Relaxed structures: CsPo

Films of CsPo with (11-20) faces were cut to different thicknesses. Each has the bulk's composition, and bare surfaces. The in-plane lattice was held at the bulk's, and all atoms relaxed.

CsPo (P63/mmc), relaxed in r2SCAN (VASP):
{"group": "P6_3/mmc", "cell": {"a": 6.316, "c": 6.447}, "sites": [["Cs", "2c", "1/3", "2/3", 0.25], ["Po", "2a", 0, 0, 0]]}

CsPo (P63/mmc), relaxed in PBEsol (VASP):
{"group": "P6_3/mmc", "cell": {"a": 6.194, "c": 6.348}, "sites": [["Cs", "2c", "1/3", "2/3", 0.25], ["Po", "2a", 0, 0, 0]]}

CsPo (P63/mmc), relaxed in PBEsol+D3 (SIESTA):
{"group": "P6_3/mmc", "cell": {"a": 6.17, "c": 6.363}, "sites": [["Cs", "2c", "1/3", "2/3", 0.25], ["Po", "2a", 0, 0, 0]]}

The (11-20) surface of CsPo (P63/mmc), 6.2 Å film, relaxed in r2SCAN (VASP):
8
Lattice="6.447 0 0 0 10.9392 0 0 0 16.0968" pbc="T T F"
Cs 4.835 2.758 5.985
Cs 1.612 8.182 5.985
Po 0 0 8.015
Po 3.223 0 8.015
Po 0 5.47 8.082
Po 3.223 5.47 8.082
Cs 1.612 2.712 10.111
Cs 4.835 8.227 10.111

The (11-20) surface of CsPo (P63/mmc), 6.2 Å film, relaxed in PBEsol (VASP):
8
Lattice="6.3475 0 0 0 10.7274 0 0 0 16.0968" pbc="T T F"
Cs 4.761 2.722 6.016
Cs 1.587 8.006 6.016
Po 0 0 7.991
Po 3.174 0 7.991
Po 0 5.364 8.105
Po 3.174 5.364 8.105
Cs 1.587 2.642 10.08
Cs 4.761 8.085 10.08

The (11-20) surface of CsPo (P63/mmc), 6.2 Å film, relaxed in PBEsol+D3 (SIESTA):
8
Lattice="6.362 0 0 0 10.6864 0 0 0 16.0968" pbc="T T F"
Cs 4.772 2.706 6.007
Cs 1.591 7.981 6.007
Po 0 0 8
Po 3.181 0 8
Po 0 5.343 8.097
Po 3.181 5.343 8.097
Cs 1.591 2.637 10.09
Cs 4.772 8.049 10.09

The (11-20) surface of CsPo (P63/mmc), 9.3 Å film, relaxed in r2SCAN (VASP):
12
Lattice="6.447 0 0 0 10.9392 0 0 0 19.1936" pbc="T T F"
Po 0 5.47 6.498
Po 3.223 5.47 6.498
Cs 4.835 2.028 6.655
Cs 1.612 8.911 6.655
Po 0 0 9.597
Po 3.223 0 9.597
Cs 1.612 3.614 9.597
Cs 4.835 7.325 9.597
Cs 4.835 2.028 12.538
Cs 1.612 8.911 12.538
Po 0 5.47 12.696
Po 3.223 5.47 12.696

The (11-20) surface of CsPo (P63/mmc), 9.3 Å film, relaxed in PBEsol (VASP):
12
Lattice="6.3475 0 0 0 10.7274 0 0 0 19.1936" pbc="T T F"
Po 0 5.364 6.564
Po 3.174 5.364 6.564
Cs 4.761 1.99 6.714
Cs 1.587 8.737 6.714
Po 0 0 9.597
Po 3.174 0 9.597
Cs 1.587 3.546 9.597
Cs 4.761 7.182 9.597
Cs 4.761 1.99 12.48
Cs 1.587 8.737 12.48
Po 0 5.364 12.63
Po 3.174 5.364 12.63

The (11-20) surface of CsPo (P63/mmc), 9.3 Å film, relaxed in PBEsol+D3 (SIESTA):
12
Lattice="6.362 0 0 0 10.6864 0 0 0 19.1936" pbc="T T F"
Po 0 5.343 6.557
Po 3.181 5.343 6.557
Cs 4.772 1.966 6.699
Cs 1.591 8.72 6.699
Po 0 0 9.597
Po 3.181 0 9.597
Cs 1.591 3.54 9.597
Cs 4.772 7.147 9.597
Cs 4.772 1.966 12.495
Cs 1.591 8.72 12.495
Po 0 5.343 12.637
Po 3.181 5.343 12.637

The (11-20) surface of CsPo (P63/mmc), 12.4 Å film, relaxed in r2SCAN (VASP):
16
Lattice="6.447 0 0 0 10.9392 0 0 0 22.2904" pbc="T T F"
Cs 4.835 2.062 6.486
Cs 1.612 8.877 6.486
Po 0 5.47 6.714
Po 3.223 5.47 6.714
Po 0 0 9.337
Po 3.223 0 9.337
Cs 1.612 3.612 9.818
Cs 4.835 7.327 9.818
Cs 4.835 1.857 12.472
Cs 1.612 9.082 12.472
Po 0 5.47 12.954
Po 3.223 5.47 12.954
Po 0 0 15.577
Po 3.223 0 15.577
Cs 1.612 3.408 15.804
Cs 4.835 7.532 15.804

The (11-20) surface of CsPo (P63/mmc), 12.4 Å film, relaxed in PBEsol (VASP):
16
Lattice="6.3475 0 0 0 10.7274 0 0 0 22.2904" pbc="T T F"
Cs 4.761 2.018 6.578
Cs 1.587 8.709 6.578
Po 0 5.364 6.774
Po 3.174 5.364 6.774
Po 0 0 9.378
Po 3.174 0 9.378
Cs 1.587 3.546 9.829
Cs 4.761 7.181 9.829
Cs 4.761 1.818 12.461
Cs 1.587 8.91 12.461
Po 0 5.364 12.913
Po 3.174 5.364 12.913
Po 0 0 15.517
Po 3.174 0 15.517
Cs 1.587 3.346 15.713
Cs 4.761 7.382 15.713

The (11-20) surface of CsPo (P63/mmc), 12.4 Å film, relaxed in PBEsol+D3 (SIESTA):
16
Lattice="6.362 0 0 0 10.6864 0 0 0 22.2904" pbc="T T F"
Cs 4.772 2.013 6.531
Cs 1.591 8.674 6.531
Po 0 5.343 6.86
Po 3.181 5.343 6.86
Po 0 0 9.321
Po 3.181 0 9.321
Cs 1.591 3.527 9.896
Cs 4.772 7.16 9.896
Cs 4.772 1.817 12.395
Cs 1.591 8.87 12.395
Po 0 5.343 12.97
Po 3.181 5.343 12.97
Po 0 0 15.431
Po 3.181 0 15.431
Cs 1.591 3.33 15.759
Cs 4.772 7.356 15.759
